Relaxed structures: amorphous Si42Al23Mg23Sr12 oxynitride with 44% N

A learned potential made each cell by melting and quenching, and DFT then relaxed it at 0 K.

A cell of the glass, with its volume free (Al10Mg10N24O30Si18Sr5), relaxed in r2SCAN+rVV10:
97
Lattice="10.583 0 0 0 10.583 0 0 0 10.583" pbc="T T T"
O 7.434 5.303 0.245
N 6.647 9.587 0.223
O 3.624 8.591 0.612
Si 8.037 10.465 0.706
Mg 2.099 9.788 1.074
O 8.981 7.136 1.204
O 0.639 8.428 1.203
Al 5.332 8.688 1.243
Mg 1.861 6.54 1.416
O 2.639 1.049 1.45
O 5.112 2.129 1.457
N 3.627 5.111 1.61
Al 7.474 6.286 1.7
O 7.47 0.988 1.838
O 8.916 9.666 1.875
Si 9.793 8.311 2.003
N 5.856 7.06 2.061
Al 4.132 3.396 2.344
Al 5.898 0.885 2.552
Mg 9.226 1.173 2.719
Si 4.76 5.824 2.73
O 0.431 1.895 2.751
Si 1.964 1.445 2.858
N 5.248 9.67 2.862
N 7.978 5.438 3.211
O 1.125 6.313 3.164
N 5.46 4.25 3.321
O 2.822 2.786 3.393
O 9.68 8.211 3.595
Sr 0.098 4.191 3.733
N 2.386 10.545 3.678
Al 5.574 7.994 3.813
Si 7.111 4.097 3.858
O 4.882 1.296 3.978
N 8.154 2.781 3.966
N 4.09 6.795 3.981
Si 4.142 10.373 4.002
Al 2.319 6.53 4.426
O 9.207 0.465 4.556
Si 7.848 6.231 4.737
Mg 8.315 9.364 4.896
Al 10.432 7.537 4.99
N 6.979 7.649 4.98
Si 8.878 1.899 5.215
Mg 3.998 2.692 5.186
Si 2.166 9.623 5.171
O 9.418 6.098 5.31
O 1.854 5.076 5.379
N 1.585 8.006 5.357
N 3.905 9.52 5.423
O 7.082 4.844 5.461
O 10.367 2.491 5.704
O 6.863 10.412 5.718
O 9.691 8.568 6.231
N 1.33 10.513 6.399
N 2.323 2.526 6.534
O 8.047 2.04 6.648
O 5.452 2.064 6.594
O 4.031 4.555 6.6
Sr 4.481 7.266 6.643
Si 0.869 1.611 6.741
Si 2.401 4.227 6.698
Si 6.731 1.022 6.754
Mg 5.875 4.007 6.934
Al 0.625 8.928 7.177
Sr 9.324 4.825 7.342
Sr 3.649 0.385 7.451
Sr 7.873 8.515 7.906
N 1.412 4.884 7.987
O 6.817 0.359 8.233
N 0.081 1.609 8.249
O 6.978 4.867 8.259
N 1.828 7.949 8.394
N 4.81 8.922 8.507
O 10.182 9.448 8.597
O 9.259 6.819 8.766
Si 1.898 6.323 8.855
Si 10.582 0.292 9.322
Mg 8.921 2.22 9.329
Al 5.713 10.203 9.372
N 3.498 6.209 9.487
Al 3.547 8.09 9.452
O 4.634 1.127 9.731
O 9.948 3.9 9.726
Si 0.957 4.306 9.652
Mg 0.063 7.902 9.725
Si 6.687 4.315 9.753
O 1.529 0.024 9.909
N 7.108 2.671 9.967
N 5.019 3.963 10.047
Mg 2.572 1.649 10.244
N 2.33 3.597 10.3
Mg 9.323 5.719 10.328
N 0.884 5.967 10.275
N 9.285 0.557 10.397
Si 5.526 2.362 10.41
Si 3.603 4.784 10.455

A cell of the glass, with its volume free (Al10Mg10N24O31Si18Sr6), relaxed in r2SCAN+rVV10:
99
Lattice="10.6807 0 0 0 10.6807 0 0 0 10.6807" pbc="T T T"
Al 6.745 8.024 0.006
N 7.082 9.834 0.141
Mg 3.298 9.89 0.083
Si 0.144 2.78 0.242
Mg 5.709 2.803 0.29
N 1.737 3.567 0.3
Si 1.179 8.112 0.392
N 9.581 3.924 0.475
N 8.157 6.974 0.569
Si 3.918 6.679 1.026
Al 6.904 5.658 1.061
N 10.531 8.72 1.126
N 3.907 2.681 1.165
N 2.794 8.086 1.263
O 0.321 1.624 1.382
N 5.553 7.243 1.411
Si 7.143 10.607 1.624
O 6.15 1.299 1.758
Si 2.77 3.839 1.857
Al 9.345 7.588 1.946
N 3.316 5.415 2.031
Si 9.153 4.401 2.076
O 3.499 10.501 2.064
O 8.595 0.319 2.151
Al 4.412 1.315 2.317
N 7.476 4.536 2.388
O 9.854 5.895 2.368
Mg 10.466 10.044 2.604
Si 2.983 9.051 2.726
O 6.489 9.58 2.728
Si 5.784 8.137 2.934
Al 0.386 2.213 3.02
O 9.84 3.451 3.219
N 2 3.165 3.32
Mg 6.529 3.151 3.519
O 9.212 8.424 3.548
O 1.571 9.185 3.522
N 4.269 8.506 3.75
O 6.551 7.2 3.941
Mg 8.558 0.589 4.033
O 10.544 0.88 3.985
N 4.473 2.155 3.951
Mg 7.556 5.66 4.181
Sr 0.604 5.354 4.287
O 7.184 1.715 4.705
Si 3.015 2.698 4.656
Sr 4.267 6.007 4.656
O 6.207 4.488 4.989
Al 5.526 1.488 5.247
O 2.136 6.85 5.243
Al 1.508 8.452 5.197
Al 9.025 8.51 5.31
O 9.035 5.829 5.352
O 5.434 10.428 5.447
Si 4.467 9.086 5.458
O 2.303 1.527 5.618
O 8.715 10.257 5.687
O 3.283 3.891 5.773
O 10.646 8.407 6.032
N 2.864 9.485 5.97
Sr 10.405 1.564 6.26
Mg 7.099 0.061 6.529
N 10.605 4.044 6.517
N 5.124 7.937 6.512
Al 6.241 3.998 6.635
O 7.928 7.801 6.632
Si 2.543 0.271 6.712
Si 9.178 5.059 6.756
N 5.668 2.281 6.903
O 7.869 4.206 7.244
Si 6.522 8.129 7.437
O 1.152 0.208 7.545
Al 3.421 4.193 7.535
Si 0.608 5.069 7.647
O 3.809 0.56 7.687
O 5.097 5.022 7.716
N 2.142 5.345 8.048
Sr 3.158 7.851 8.121
N 6.932 9.641 8.146
N 9.873 5.871 8.186
Si 4.775 1.771 8.258
Sr 9.687 8.451 8.303
N 3.676 2.961 8.892
O 6.356 7.107 8.902
Sr 8.176 2.907 9.271
Si 5.439 5.65 9.29
Mg 0.97 0.336 9.466
N 5.852 1.313 9.498
O 10.518 1.982 9.509
Si 6.106 10.296 9.498
O 4.769 9.342 9.703
O 1.595 9.107 9.775
Mg 2.216 5.325 10.048
N 4.022 6.238 10.04
O 2.562 0.927 10.284
N 6.381 4.633 10.26
Mg 9.709 5.867 10.323
Si 2.976 2.465 10.379
O 0.877 6.629 10.45

A cell of the glass, with its volume free (Al10Mg10N24O30Si18Sr5), relaxed in r2SCAN+rVV10:
97
Lattice="10.5048 0 0 0 10.5048 0 0 0 10.5048" pbc="T T T"
O 9.393 9.485 0.15
Mg 6.377 6.26 0.347
O 7.038 8.127 0.272
N 4.153 9.65 0.277
O 9.302 6.881 0.438
O 2.124 7.847 0.388
O 0.25 4.637 0.683
O 4.53 6.836 0.885
Sr 2.807 1.377 0.964
Si 3.593 8.227 0.964
O 2.65 3.777 1.12
O 9.675 2.078 1.23
O 0.97 10.246 1.642
O 7.404 0.311 1.848
Si 1.357 4.343 1.972
Mg 6.706 9.004 2.022
O 6.283 3.139 2.198
N 7.263 5.627 2.181
Al 8.739 6.686 2.241
Mg 9.491 10.127 2.216
O 4.697 0.891 2.581
Al 6.367 1.461 2.578
O 3.385 8.616 2.611
N 1.948 5.764 2.663
Si 9.89 2.395 2.8
O 8.49 8.335 2.796
Sr 4.354 5.17 2.854
Al 1.833 9.512 2.899
Si 7.241 4.173 3.037
N 0.829 3.208 3.126
O 8.651 3.395 3.426
O 9.823 6.057 3.524
Si 0.903 6.602 3.597
O 9.679 1.028 3.68
N 0.774 8.311 3.693
O 2.312 0.487 3.78
Si 3.841 0.921 3.949
O 6.157 8.776 3.934
O 6.582 1.433 4.439
Mg 4.193 8.381 4.403
O 3.845 2.508 4.457
N 6.37 4.215 4.601
Mg 7.891 7.964 4.732
Mg 1.792 3.05 4.911
Al 6.263 10.234 4.921
N 4.478 10.447 5.185
Al 5.451 2.697 5.25
N 4.132 6.542 5.287
N 1.148 6.434 5.392
Si 0.865 8.229 5.371
Mg 9.766 5.46 5.497
Sr 8.821 1.903 5.726
Si 2.67 5.89 6.022
N 2.281 8.857 6.011
Si 6.835 4.912 6.057
O 2.682 4.269 6.195
N 7.875 6.279 6.162
N 9.883 8.368 6.199
O 10.448 3.778 6.349
N 7.342 9.681 6.285
Al 3.147 10.42 6.394
O 1.933 1.124 6.875
O 5.136 2.3 6.931
O 7.654 3.754 6.922
Si 4.775 6.582 6.918
O 5.521 5.11 7.049
Si 8.81 9.386 7.06
O 9.578 0.252 7.55
N 3.14 6.68 7.629
Al 5.9 9.366 7.589
Mg 2.948 2.691 7.749
N 5.942 7.555 7.688
Si 2.627 8.365 7.67
Si 7.491 6.806 7.832
Si 0.14 4.186 7.94
Al 10.41 7.574 7.911
N 3.916 9.518 7.892
Al 0.825 0.244 8.063
N 0.072 5.856 8.381
N 8.595 8.14 8.426
N 1.154 8.848 8.431
Si 5.536 1.892 8.531
Si 7.702 3.929 8.614
O 1.465 3.563 8.667
N 6.091 0.213 8.773
N 9.361 3.578 8.997
N 7.635 5.62 9.1
N 3.974 1.601 9.206
N 6.603 2.915 9.283
Si 4.425 10.427 9.357
O 0.906 0.903 9.646
Al 9.558 5.357 9.938
Sr 2.432 5.657 9.974
Sr 8.177 1.098 10.096
Mg 0.308 2.712 10.223
Si 8.536 8.218 10.222
Mg 0.937 9.396 10.449

A cell of the glass, with its volume free (Al10Mg10N24O32Si19Sr5), relaxed in r2SCAN+rVV10:
100
Lattice="10.8158 0 0 0 10.8158 0 0 0 10.8158" pbc="T T T"
O 1.118 7.308 0.1
N 7.44 0.362 0.177
Mg 6.724 2.222 0.194
Sr 4.962 5.989 0.237
N 1.722 0.083 0.298
O 9.66 5.425 0.421
Si 3.127 0.901 0.876
O 7.247 4.669 0.945
O 2.63 5.206 1.047
O 2.955 2.588 1.064
O 0.587 3.698 1.344
O 10.039 0.902 1.455
Si 1.754 6.652 1.533
Al 8.239 0.721 1.732
Si 2.15 3.791 1.779
Si 10.351 4.909 1.876
N 5.867 9.352 1.886
Mg 2.081 9.582 1.927
O 8.309 7.818 1.97
O 7.249 2.247 2.087
N 2.854 7.708 2.138
N 3.561 0.213 2.393
Si 7.586 3.819 2.401
N 0.411 6.204 2.423
Si 6.85 8.158 2.564
N 9.205 4.057 2.831
N 5.828 6.797 2.792
Si 10.391 0.42 3.003
Si 4.881 10.134 3.02
O 0.608 9.979 3.177
N 8.793 0.071 3.384
O 2.327 3.929 3.355
Al 4.086 7.364 3.407
N 6.537 4.11 3.678
O 5.87 0.407 3.836
O 0.267 1.685 3.817
Sr 10.117 7.927 3.82
Si 5.91 5.638 4.037
Mg 5.628 2.323 4.067
O 7.338 8.703 4.179
Al 10.127 3.086 4.27
N 4.369 8.987 4.316
Al 7.41 10.522 4.418
N 4.234 5.712 4.481
Si 3.264 4.295 4.652
Sr 2.468 0.769 4.899
Mg 8.316 4.573 5.034
N 3.961 2.833 5.119
N 10.379 4.644 5.185
O 7.113 6.111 5.154
O 8.739 2.574 5.388
Al 7.567 7.728 5.65
O 2.261 4.845 5.896
Si 4.699 8.912 5.996
N 7.443 0.309 6.114
O 9.211 7.825 6.207
Si 0.699 4.376 6.346
O 1.008 2.692 6.523
O 4.762 10.48 6.48
Si 8.647 1.4 6.552
O 6.245 8.327 6.593
O 10.182 0.713 6.761
Mg 3.746 5.941 6.803
Al 4.333 3.08 6.903
N 3.718 7.956 6.927
Si 6.087 0.361 7.238
O 5.17 4.627 7.179
Si 0.546 1.565 7.643
N 5.511 1.888 7.641
O 0.347 5.075 7.75
Mg 9.682 9.064 7.794
Mg 9.593 6.318 7.913
O 1.701 0.471 7.997
N 8.234 1.926 8.148
Mg 6.57 3.67 8.226
O 3.231 2.958 8.34
Al 6.651 8.43 8.417
N 6.647 10.244 8.542
O 0.173 7.749 8.596
Si 3.857 7.838 8.613
O 8.253 7.751 8.699
N 8.482 4.632 8.877
N 10.808 2.36 9.041
Si 9.232 2.971 8.998
N 2.859 6.45 8.975
Al 4.532 2.13 9.214
O 2.58 8.908 9.223
Al 8.061 0.265 9.315
Si 1.586 7.51 9.343
O 9.665 10.312 9.356
Sr 1.704 4.234 9.537
N 5.269 7.964 9.51
Al 2.531 10.681 9.468
O 5.573 3.351 10.003
N 4.116 0.66 10.25
Mg 10.761 0.807 10.5
O 8.733 2.939 10.64
Si 8.437 4.583 10.589
Mg 5.736 10.01 10.643
Sr 9.489 8.194 10.799

A cell of the glass, with its volume free (Al10Mg10N24O30Si18Sr5), relaxed in r2SCAN+rVV10:
97
Lattice="10.6214 0 0 0 10.6214 0 0 0 10.6214" pbc="T T T"
Si 4.329 5.558 0.02
N 0.415 6.98 0.142
O 0.636 4.219 0.231
N 8.685 5.239 0.24
Al 3.645 2.555 0.487
Si 2.015 7.3 0.746
O 2.158 8.983 0.661
Si 6.033 1.941 0.81
O 8.315 9.778 0.77
Si 0.985 10.007 1.139
Sr 5.314 9.449 1.265
O 2.327 2.245 1.649
O 9.373 2.797 1.555
O 4.42 5.536 1.665
N 4.902 2.864 1.838
Mg 0.611 3.21 1.838
O 10.484 9.025 1.896
N 6.645 1.015 2.121
Mg 8.323 4.44 2.144
Si 8.877 9.354 2.232
Mg 10.235 7.008 2.295
N 2.053 6.702 2.364
O 1.468 0.089 2.525
Mg 8.48 1.615 2.685
O 8.391 7.914 2.744
Si 3.731 6.623 2.825
Si 2.602 1.204 2.941
Al 4.982 4.316 2.906
Si 5.313 1.614 3.049
N 4.086 0.431 3.102
O 6.649 4.852 3.153
N 4.702 7.896 3.16
O 8.912 10.484 3.411
O 0.655 3.863 3.706
O 9.564 5.691 3.834
O 3.818 5.274 3.919
Mg 1.845 5.353 4.054
N 8.593 3.067 4.171
O 2.12 1.755 4.364
N 5.595 2.525 4.436
Sr 6.761 7.092 4.414
Mg 3.996 9.335 4.368
Al 6.939 3.719 4.541
Si 9.873 4.11 4.508
Sr 0.401 0.103 4.762
Sr 7.402 0.699 5.455
O 2.378 9.31 5.571
O 5.385 9.866 5.59
N 1.602 6.538 5.7
Mg 10.023 6.566 5.708
O 6.736 4.816 5.867
Sr 3.897 1.617 5.967
N 9.983 4.463 6.213
N 10.397 8.561 6.176
Si 1.437 8.193 6.272
O 8.319 6.573 6.667
N 9.725 0.568 6.784
Al 8.178 4.637 6.928
O 7.987 2.733 7.163
Si 2.288 6.048 7.184
N 7.753 9.247 7.174
Si 9.446 9.572 7.193
Mg 5.487 5.258 7.333
O 5.92 7.551 7.297
Al 5.744 9.505 7.259
O 4.627 3.467 7.624
N 1.995 4.403 7.622
O 3.849 6.298 7.623
Si 7.518 7.629 7.614
Si 0.244 4.271 7.708
O 5.544 0.719 7.77
Si 9.17 1.751 7.853
N 1.792 7.673 7.967
N 10.44 2.779 8.493
Si 3.251 3.502 8.523
O 7.244 4.845 8.451
Mg 6.565 2.26 8.597
N 10.33 5.659 8.602
O 4.301 9.352 8.58
Al 3.516 7.759 8.715
N 2.744 1.811 8.798
O 9.899 9.086 8.791
Al 0.188 7.498 8.943
Al 4.224 0.541 8.973
N 8.416 1.134 9.224
O 7.805 7.274 9.194
Al 1.005 1.627 9.356
Si 7.456 5.772 9.802
Al 9.259 10.392 10.024
N 3.677 4.094 10.077
Mg 8.865 2.901 10.344
Si 10.347 5.425 10.325
O 5.893 5.897 10.279
N 3.401 6.962 10.372
O 6.875 2.937 10.497
N 0.371 0.386 10.551
N 4.799 1.115 10.564

A cell of the glass, with its volume free (Al10Mg10N24O30Si18Sr5), relaxed in r2SCAN+rVV10:
97
Lattice="10.6317 0 0 0 10.6317 0 0 0 10.6317" pbc="T T T"
N 3.115 0.641 0.133
N 0.898 2.878 0.114
Al 7.388 0.972 0.25
N 1.235 5.958 0.256
Si 2.502 6.99 0.548
O 6.944 7.579 0.451
Si 6.072 8.997 0.467
O 4.288 3.592 0.673
Al 7.857 3.817 0.794
Mg 10.531 7.573 0.788
N 0.274 0.612 0.974
N 9.704 4.355 0.98
O 7.074 10.082 1.127
N 8.41 2.128 1.183
Si 10.137 2.411 1.213
O 4.723 8.836 1.333
O 1.76 8.27 1.394
O 3.689 6.417 1.564
Mg 3.112 9.905 1.667
Mg 4.131 1.813 1.852
N 7.418 5.214 1.95
Si 7.421 6.989 1.993
N 9.159 7.097 2.211
Mg 3.531 4.558 2.258
Si 9.178 5.349 2.279
Si 0.873 0.745 2.715
O 2.493 0.944 2.663
N 0.131 2.367 2.83
Al 4.499 7.629 2.85
N 6.329 7.558 3.103
O 4.552 3.341 3.375
O 1.934 4.725 3.374
Al 1.596 8.604 3.426
O 3.348 8.873 3.444
O 5.21 0.875 3.573
N 0.457 10.015 3.619
Sr 7.234 10.009 3.554
Si 0.557 3.811 3.665
N 9.836 4.877 3.742
O 3.946 6.229 4.031
Sr 6.193 5.227 4.25
Mg 9.9 7.001 4.305
Si 5.166 2.259 4.432
N 1.303 7.188 4.517
Si 2.42 5.898 4.57
O 6.643 2.753 4.933
Sr 9.026 2.711 5.104
O 0.853 3.157 5.087
O 8.899 8.61 5.1
Sr 3.996 10.168 5.569
Mg 10.556 9.912 5.668
O 6.368 9.342 5.757
O 4.355 2.155 5.883
O 7.206 6.838 6.017
Si 7.637 8.443 6.119
N 2.438 5.341 6.206
O 1.638 0.122 6.423
Al 1.167 4.025 6.555
O 10.08 4.701 6.628
Mg 1.722 7.258 6.649
N 9.859 1.05 6.735
O 5.98 4.755 6.669
Mg 6.164 2.751 7.036
Mg 4.09 4.903 7.301
Si 6.703 6.03 7.335
O 3.293 8.31 7.269
O 6.92 0.951 7.41
Si 0.799 1.216 7.375
N 0.318 8.432 7.373
Al 3.464 2.081 7.551
N 1.716 2.645 7.585
O 8.297 3.191 7.828
N 8.051 8.698 7.771
Al 8.565 1.426 7.922
Si 9.184 4.56 7.956
Mg 2.052 9.702 8.029
N 3.843 0.376 8.085
O 8.028 5.712 8.221
O 5.48 6.714 8.202
Si 9.631 8.475 8.292
Al 7.023 10.127 8.418
N 4.563 3.298 8.486
Al 4.403 8.128 8.575
N 0.811 0.483 9.029
O 10.278 4.717 9.106
N 8.398 0.392 9.459
N 5.524 9.434 9.488
Si 4.414 0.366 9.639
O 3.381 7.443 9.868
O 9.866 8.68 9.92
Si 5.197 3 10.02
Al 10.037 10.497 10.102
O 6.638 3.845 10.173
Si 1.526 1.257 10.417
N 5.627 1.389 10.395
Si 0.424 4.528 10.528
Sr 5.393 5.829 10.53
